Relaxed structures from a DFT study of an N dangling bond (backed by three Ga) near the interface of Si3N4 on the polar faces of GaN

They can include metastable forms and reference structures, such as a clean host or a free molecule. Learned potentials proposed many of the starting structures, and made any amorphous part.

A periodic cell (Ga150H41N292Si100, charge -1), relaxed in HSE06:
583
Lattice="11.0371 11.4701 0 -11.9201 11.4701 0 -0.2932 -0.2245 23.9293" pbc="T T T"
H -4.229 10.3 0.027
N -1.759 12.696 0.449
N -1.313 1.251 0.492
N 0.032 6.629 0.536
N -0.41 18.096 0.536
N 7.474 10.405 0.647
N -2.292 4.412 0.689
N -2.74 15.864 0.688
N 0.772 3.57 0.837
N 2.165 8.858 0.834
N -0.939 9.635 0.793
N -7.173 11.087 0.779
N 4.28 11.098 0.794
N -4.925 13.432 0.822
N 6.559 13.453 0.839
N -8.079 14.183 0.837
N 3.39 14.192 0.842
N 0.318 15.037 0.835
N -5.789 16.448 0.756
N 5.691 16.452 0.768
N 1.729 20.33 0.84
N -1.363 21.105 0.785
N 3.063 5.781 0.887
N -3.171 7.359 0.932
N -6.211 8.078 0.905
N 5.266 8.087 0.874
N -10.232 11.908 0.867
N 1.244 11.907 0.872
N 2.615 17.25 0.89
N -3.6 18.815 0.938
N -4.06 10.401 1.015
Ga -1.34 7.838 1.349
Ga -2.245 10.971 1.323
Ga 9.216 10.962 1.276
Ga 6.145 11.698 1.308
Ga -3.18 13.968 1.255
Ga 8.301 13.978 1.252
Ga -1.785 19.31 1.342
Ga 0.409 1.688 1.375
Ga -0.523 4.875 1.412
Ga 4.766 6.274 1.403
Ga 1.783 7.032 1.361
Ga 7.029 8.681 1.433
Ga 0.844 10.184 1.395
Ga -0.04 13.154 1.362
Ga -6.227 14.646 1.405
Ga 5.245 14.639 1.41
Ga -0.973 16.346 1.411
Ga -4.075 17.038 1.449
Ga 4.314 17.73 1.419
Ga 1.336 18.502 1.364
Ga 0.403 21.657 1.398
Ga 2.588 4.087 1.463
Ga -3.632 5.562 1.458
Ga -7.559 9.337 1.497
Ga 3.921 9.339 1.487
Ga -5.39 11.739 1.451
Ga -8.54 12.374 1.455
Ga 2.937 12.38 1.463
Ga 2.137 15.556 1.466
Ga -4.477 8.614 1.566
N 0.36 1.745 3.348
N -2.675 2.511 3.272
N -0.509 4.835 3.337
N -1.371 7.846 3.314
N -2.258 10.938 3.304
N 9.216 10.935 3.265
N 6.111 11.645 3.315
N -0.087 13.214 3.343
N -3.121 13.975 3.275
N -0.953 16.305 3.336
N -1.805 19.32 3.309
N 2.574 4.003 3.409
N -3.602 5.551 3.381
N 4.823 6.321 3.377
N 1.692 7.092 3.351
N 7.009 8.638 3.375
N -7.567 9.364 3.417
N 3.909 9.363 3.405
N 0.815 10.123 3.369
N -5.385 11.664 3.406
N -8.44 12.419 3.408
N 3.036 12.423 3.413
N -6.265 14.732 3.369
N 5.208 14.732 3.372
N 2.125 15.473 3.411
N -4.045 17.02 3.375
N 4.376 17.787 3.391
N 1.25 18.562 3.354
N 0.377 21.597 3.37
N -4.474 8.613 3.47
Ga 6.572 13.447 3.906
Ga 0.806 3.514 3.998
Ga -2.266 4.268 3.981
Ga 3.031 5.812 3.97
Ga -0.049 6.602 4.015
Ga -3.125 7.333 4.018
Ga 5.251 8.095 4.019
Ga 2.127 8.863 4.018
Ga -0.946 9.646 3.978
Ga -4.021 10.427 4.011
Ga 7.457 10.427 3.974
Ga 4.367 11.159 4.016
Ga -10.234 11.924 3.987
Ga 1.244 11.922 3.983
Ga -1.828 12.708 3.995
Ga 9.648 12.703 3.975
Ga -4.907 13.467 3.954
Ga -8.016 14.207 4.027
Ga 3.459 14.207 4.029
Ga 0.359 14.982 3.998
Ga -2.71 15.743 3.978
Ga -5.815 16.503 4.013
Ga 5.663 16.496 4.02
Ga 2.582 17.278 3.978
Ga -0.495 18.073 4.014
Ga -3.577 18.822 3.971
Ga 1.681 20.332 4.023
Ga -1.392 21.12 3.962
Ga -6.248 8.082 4.061
Ga -7.133 11.157 4.059
N -1.384 1.22 5.945
N -2.262 4.275 5.934
N 3.026 5.807 5.94
N -0.949 9.646 5.939
N 7.456 10.413 5.935
N 6.566 13.449 5.901
N -4.912 13.457 5.931
N -2.704 15.746 5.932
N 2.58 17.275 5.948
N -3.581 18.82 5.928
N -1.392 21.119 5.927
N 0.811 3.513 5.955
N -5.361 5.031 5.964
N -0.064 6.583 5.963
N -3.134 7.343 5.961
N -6.251 8.094 5.996
N 5.237 8.098 5.964
N -9.347 8.874 5.973
N 2.134 8.875 5.967
N -4.023 10.413 5.964
N -7.134 11.158 6.003
N 4.353 11.161 5.973
N -10.229 11.927 5.962
N 1.248 11.927 5.96
N -1.827 12.693 5.96
N -8.016 14.213 5.979
N 3.46 14.214 5.979
N 0.367 14.981 5.955
N -5.803 16.503 5.957
N -0.508 18.052 5.962
Ga -4.035 17.031 6.55
Ga 0.379 1.731 6.615
Ga -2.72 2.487 6.567
Ga 2.58 4.027 6.594
Ga -0.498 4.789 6.589
Ga -3.593 5.551 6.564
Ga 4.789 6.306 6.584
Ga 1.716 7.085 6.588
Ga -1.374 7.877 6.602
Ga -4.473 8.623 6.579
Ga 7.007 8.627 6.562
Ga -7.583 9.369 6.614
Ga 3.905 9.373 6.591
Ga -10.671 10.15 6.614
Ga 0.812 10.15 6.616
Ga -2.261 10.911 6.612
Ga 9.214 10.91 6.597
Ga -5.359 11.679 6.599
Ga 6.123 11.677 6.581
Ga -8.472 12.436 6.621
Ga 3.012 12.431 6.608
Ga -0.059 13.202 6.621
Ga -3.157 13.965 6.583
Ga -6.244 14.716 6.588
Ga 5.238 14.706 6.579
Ga 2.136 15.493 6.598
Ga -0.941 16.259 6.59
Ga 4.343 17.766 6.599
Ga 1.27 18.554 6.593
Ga -1.822 19.349 6.586
N -2.721 2.495 8.527
N -0.486 4.79 8.542
N -3.599 5.564 8.502
N -6.691 6.286 8.548
N 4.79 6.291 8.536
N 1.718 7.087 8.532
N -4.482 8.626 8.524
N 6.998 8.628 8.509
N 3.896 9.357 8.537
N 6.109 11.663 8.548
N -3.161 13.968 8.538
N -6.251 14.709 8.541
N 5.228 14.704 8.536
N -0.928 16.261 8.543
N -4.039 17.038 8.492
N 1.275 18.556 8.537
N -1.813 19.373 8.541
N 0.388 1.728 8.591
N 2.579 4.02 8.555
N -1.369 7.903 8.552
N -7.586 9.355 8.554
N -10.664 10.146 8.588
N 0.817 10.146 8.588
N -2.264 10.908 8.574
N 9.213 10.907 8.562
N -5.371 11.664 8.563
N -8.473 12.435 8.577
N 3.008 12.433 8.568
N -0.052 13.198 8.595
N 2.136 15.488 8.558
Ga -2.273 4.296 9.123
Ga -0.052 6.6 9.137
Ga -3.144 7.352 9.122
Ga -6.245 8.078 9.143
Ga 5.236 8.083 9.133
Ga -2.716 15.773 9.126
Ga -0.498 18.072 9.137
Ga -3.586 18.826 9.116
Ga -1.394 1.226 9.185
Ga 0.835 3.514 9.235
Ga -5.351 5.012 9.155
Ga 3.017 5.802 9.195
Ga -9.346 8.857 9.221
Ga 2.139 8.859 9.214
Ga -4.035 10.396 9.191
Ga 7.443 10.397 9.182
Ga -7.158 11.139 9.177
Ga 4.323 11.139 9.169
Ga -1.833 12.699 9.193
Ga 6.552 13.446 9.181
Ga -4.927 13.45 9.187
Ga -8.021 14.221 9.212
Ga 3.458 14.218 9.21
Ga 0.392 14.985 9.24
Ga -5.791 16.491 9.151
Ga 2.571 17.268 9.202
Ga -0.931 9.678 9.284
Ga -10.214 11.91 9.276
Ga 1.268 11.911 9.274
Ga -1.377 21.147 9.277
N -2.278 4.335 11.049
N -3.134 7.372 11.037
N -3.576 18.846 11.032
N -1.416 1.239 11.127
N -5.337 4.978 11.108
N 3.009 5.803 11.142
N -0.058 6.632 11.058
N -6.233 8.04 11.08
N 5.248 8.045 11.071
N -7.197 11.087 11.114
N 4.283 11.088 11.108
N -1.857 12.712 11.134
N -2.722 15.81 11.052
N -5.777 16.454 11.105
N 2.563 17.271 11.149
N -0.504 18.104 11.058
N 0.831 3.527 11.232
N -9.334 8.829 11.18
N 2.148 8.831 11.174
N -4.049 10.391 11.162
N 7.428 10.392 11.155
N -4.926 13.431 11.155
N 6.551 13.428 11.152
N -8.022 14.225 11.168
N 3.454 14.225 11.168
N 0.387 14.999 11.237
N -0.925 9.739 11.318
N -10.203 11.893 11.256
N 1.275 11.893 11.252
N -1.368 21.209 11.314
Ga -0.516 4.864 11.649
Ga -2.705 2.56 11.694
Ga -3.606 5.617 11.714
Ga -6.68 6.243 11.711
Ga 4.801 6.251 11.708
Ga -1.388 7.893 11.733
Ga -4.48 8.58 11.707
Ga 6.998 8.583 11.705
Ga -7.548 9.275 11.749
Ga 3.933 9.277 11.748
Ga -5.443 11.626 11.718
Ga 6.035 11.625 11.721
Ga -3.146 14.034 11.698
Ga -0.96 16.337 11.656
Ga -4.048 17.093 11.717
Ga -1.832 19.364 11.736
Ga 0.353 1.71 11.839
Ga 1.676 7.051 11.816
Ga -0.086 13.18 11.843
Ga -6.253 14.686 11.772
Ga 5.224 14.681 11.776
Ga 1.23 18.519 11.821
Ga 2.608 4.052 11.92
Ga -2.35 10.999 11.865
Ga 9.126 10.998 11.861
Ga -8.431 12.43 11.856
Ga 3.047 12.427 11.856
Ga 2.164 15.52 11.927
Ga -10.551 10.102 12.007
Ga 0.932 10.102 12.006
H 0.212 1.516 13.382
H -8.184 12.578 13.44
H 3.279 12.568 13.438
H -0.222 12.988 13.387
N -2.53 2.942 13.546
N -2.974 14.42 13.55
N -0.679 5.191 13.583
N -3.391 5.762 13.63
N -6.463 6.083 13.607
N 5.019 6.095 13.604
N -1.487 7.806 13.629
N -4.499 8.263 13.595
N 6.982 8.274 13.594
N -5.81 11.482 13.552
N 5.67 11.48 13.557
N -1.125 16.667 13.591
N -3.835 17.243 13.633
N -1.93 19.283 13.633
N 1.396 7.13 13.738
N -7.424 8.666 13.743
N 4.058 8.673 13.742
N 0.95 18.595 13.744
N 2.952 4.276 13.797
N 2.503 15.743 13.807
N -2.893 11.468 13.94
N 8.585 11.46 13.939
N -6.343 14.596 13.869
N 5.133 14.59 13.877
H -0.013 4.528 14.006
N -9.916 9.806 13.962
N 1.565 9.811 13.958
H -0.459 16.004 14.014
Si -2.32 4.562 14.076
H -7.217 9.597 14.13
H 4.263 9.605 14.128
H -5.373 14.848 14.087
H 6.102 14.847 14.094
Si -2.766 16.041 14.081
Si -3.081 7.403 14.152
Si -5.987 7.593 14.197
Si 5.497 7.604 14.204
Si -3.524 18.885 14.161
Si -0.221 6.829 14.264
Si -0.668 18.304 14.275
Si -7.366 16.113 14.358
Si 4.107 16.104 14.369
H 0.462 2.646 14.464
Si 2.383 8.334 14.485
H -2.153 10.975 14.49
H 9.323 10.965 14.487
H 0.015 14.125 14.471
Si 1.937 19.8 14.485
Si -4.516 11.18 14.626
Si 6.962 11.168 14.633
Si -6.31 12.805 14.588
Si 5.178 12.801 14.601
Si -3.077 13.187 14.716
Si 8.404 13.177 14.712
N 0.561 3.393 15.153
N 0.112 14.87 15.163
Si 2.182 3.907 15.27
Si -10.585 10.582 15.262
Si 0.901 10.595 15.256
N -4.656 12.844 15.288
N 6.829 12.839 15.293
Si 1.733 15.381 15.284
N -10.396 12.26 15.509
N 1.088 12.271 15.513
N -2.267 4.314 15.74
N -0.801 10.647 15.676
N -2.715 15.791 15.746
N -1.248 22.104 15.685
N -8.55 14.203 15.839
N -1.366 1.829 15.901
N -5.789 7.642 15.906
N 5.696 7.647 15.912
N -3.014 7.847 15.857
N -4.89 10.169 15.926
N 6.589 10.168 15.938
N -7.259 11.93 15.901
N 4.225 11.937 15.912
N -1.812 13.305 15.907
N 2.924 14.212 15.855
N -3.456 19.324 15.866
N -0.393 6.777 16.011
N -0.841 18.259 16.024
N -7.22 16.295 16.087
N 4.255 16.296 16.099
Si -0.856 3.452 16.169
N -8.675 8.035 16.172
N 2.808 8.036 16.17
Si -1.305 14.929 16.178
Si -0.095 0.792 16.283
Si -0.534 12.272 16.285
Si -8.897 12.643 16.276
Si 2.587 12.647 16.286
H -2.427 5.1 16.355
N 1.95 5.248 16.402
Si -4.444 8.582 16.439
H -2.883 16.574 16.361
N 1.497 16.724 16.419
Si 7.039 8.585 16.474
Si -1.674 7.574 16.898
Si -7.105 7.922 16.902
Si 4.381 7.924 16.911
N -10.197 10.011 16.899
N 1.289 10.019 16.89
Si -6.207 10.861 16.92
Si 5.282 10.862 16.941
Si -2.126 19.054 16.917
Si -7.386 14.803 16.979
Si 4.09 14.804 16.997
H -5.504 13.514 17.071
H 5.968 13.511 17.082
Si 3.445 5.389 17.207
Si 0.492 5.744 17.154
Si 2.996 16.857 17.215
Si 0.036 17.224 17.171
Si -0.361 10.193 17.297
Si -0.81 21.658 17.311
N -7.236 9.572 17.521
N 4.242 9.575 17.524
N -0.41 4.209 17.609
Si -8.97 9.156 17.605
Si 2.512 9.158 17.599
N -0.859 15.686 17.618
N -6.236 13.815 17.716
N 5.241 13.816 17.732
H -4.669 6.047 17.845
H -5.106 17.496 17.828
N -1.179 8.909 17.932
N -9.33 12.821 17.919
N 2.156 12.825 17.931
N -0.137 0.31 18.001
N -0.585 11.779 18.002
N -1.631 20.386 17.961
N -2.079 6.424 18.09
N 4.059 6.691 18.104
N -2.525 17.906 18.111
N 3.618 18.166 18.105
N 3.502 3.994 18.196
N 7.089 8.747 18.182
N -4.4 8.764 18.152
N -5.084 11.583 18.176
N 6.4 11.576 18.198
N 3.055 15.468 18.214
H -9.879 12.083 18.332
H 1.636 12.073 18.357
N 0.601 6.74 18.582
H 8.318 13.603 18.613
N 0.139 18.226 18.602
H -3.197 13.615 18.731
Si -3.55 5.989 18.8
Si -4.004 17.459 18.801
Si -4.115 10.357 18.879
Si -9.232 14.19 18.936
Si -1.42 3.888 19.048
Si 7.314 10.33 18.97
Si 2.235 14.192 18.954
N -1.83 2.208 19.097
N -2.262 13.677 19.12
Si -1.864 15.364 19.055
Si -6.032 12.743 19.157
Si 5.465 12.734 19.174
N -3.123 4.427 19.344
N -9.372 8.844 19.338
N 2.098 8.839 19.322
N -3.568 15.887 19.333
Si -1.103 0.694 19.412
Si -0.909 6.505 19.376
Si -1.553 12.15 19.419
Si -1.376 18.003 19.411
N -2.503 10.669 19.492
N 8.963 10.695 19.512
Si -1.37 9.292 19.634
Si -4.978 8.12 19.718
Si -1.844 20.775 19.663
Si 4.284 6.275 19.835
Si 6.492 8.126 19.783
Si 3.83 17.741 19.828
Si 1.607 7.26 19.93
Si 1.151 18.733 19.939
N 1.329 3.034 19.967
N -6.943 11.382 19.956
N 4.552 11.413 19.989
N 0.85 14.498 19.965
N -0.543 4.968 20.074
N -8.073 13.734 20.096
N 3.361 13.761 20.148
N -0.995 16.452 20.079
N -3.982 6.856 20.248
N -6.495 16.349 20.174
N 4.979 16.372 20.186
N 2.559 5.849 20.264
N -1.586 7.768 20.314
N -6.585 7.921 20.27
N 4.879 7.883 20.305
N -4.837 9.746 20.318
N 2.115 17.331 20.269
N -4.442 18.287 20.258
Si -4.368 4.043 20.444
N 6.616 9.718 20.389
N -5.509 13.935 20.366
N 5.956 13.955 20.365
Si -4.812 15.514 20.435
N -2.075 19.26 20.363
N -9.78 11.786 20.501
N 1.692 11.789 20.489
Si 1.138 4.657 20.609
N -0.027 9.883 20.578
Si -9.77 10.061 20.578
Si 1.724 10.059 20.567
Si 0.675 16.124 20.612
N -0.478 21.363 20.595
Si -6.699 9.729 20.802
Si 4.874 9.754 20.849
Si -8.146 12.183 20.8
Si 3.327 12.187 20.818
Si -7.014 14.814 20.758
Si 4.455 14.827 20.766
Si 1.132 1.606 21.044
N -0.481 0.966 21.116
H -0.383 10.695 21.095
N -0.93 12.395 21.138
Si 0.689 13.066 21.051
H -0.828 22.189 21.098
H 8.297 11.274 21.228
Si -2.786 7.362 21.469
N 0.693 7.353 21.541
H 0.153 8.216 21.492
Si -3.287 18.794 21.512
N 0.235 18.823 21.542
H -0.313 19.681 21.497
N -8.343 9.881 21.672
N 3.119 9.896 21.658
Si -4.217 10.08 21.916
N -4.112 4.306 22.178
N 8.189 11.478 22.223
N -3.547 11.734 22.157
N -4.559 15.754 22.176
N 0.775 4.822 22.319
N -3.28 8.73 22.324
N 0.333 16.291 22.322
N -1.932 6.016 22.358
N -5.949 10.136 22.402
N -7.404 15.086 22.411
N 4.079 15.095 22.425
N -2.372 17.451 22.358
N 1.678 2.296 22.536
N -1.351 3.014 22.549
N 8.05 8.534 22.49
N 5.452 10.089 22.497
H -4.35 12.283 22.48
N -7.848 12.398 22.475
N 3.601 12.396 22.495
Si -2.109 12.714 22.506
N 1.226 13.766 22.538
N -1.799 14.484 22.529
Si -1.658 1.211 22.575
H -5.994 6.109 22.571
H 5.479 6.103 22.552
Si -0.167 6.226 22.636
Si -0.621 17.688 22.64
Si 7.207 10.008 22.726
Si -2.504 4.381 22.841
Si -2.953 15.844 22.84
Si -6.136 16.182 22.933
Si 5.347 16.182 22.946
Si 0.378 3.345 23.042
Si -7.427 10.819 22.956
Si 3.985 10.804 22.973
Si -8.496 13.866 23.045
Si 2.979 13.871 23.049
Si -0.066 14.814 23.041
H 1.926 8.638 23.744
H -1.3 9.396 23.704
H 1.49 20.11 23.75
H -1.701 20.863 23.695
H -6.463 7.907 23.816
H 4.972 7.921 23.784
H -3.925 18.798 23.849
H -3.515 7.292 23.852
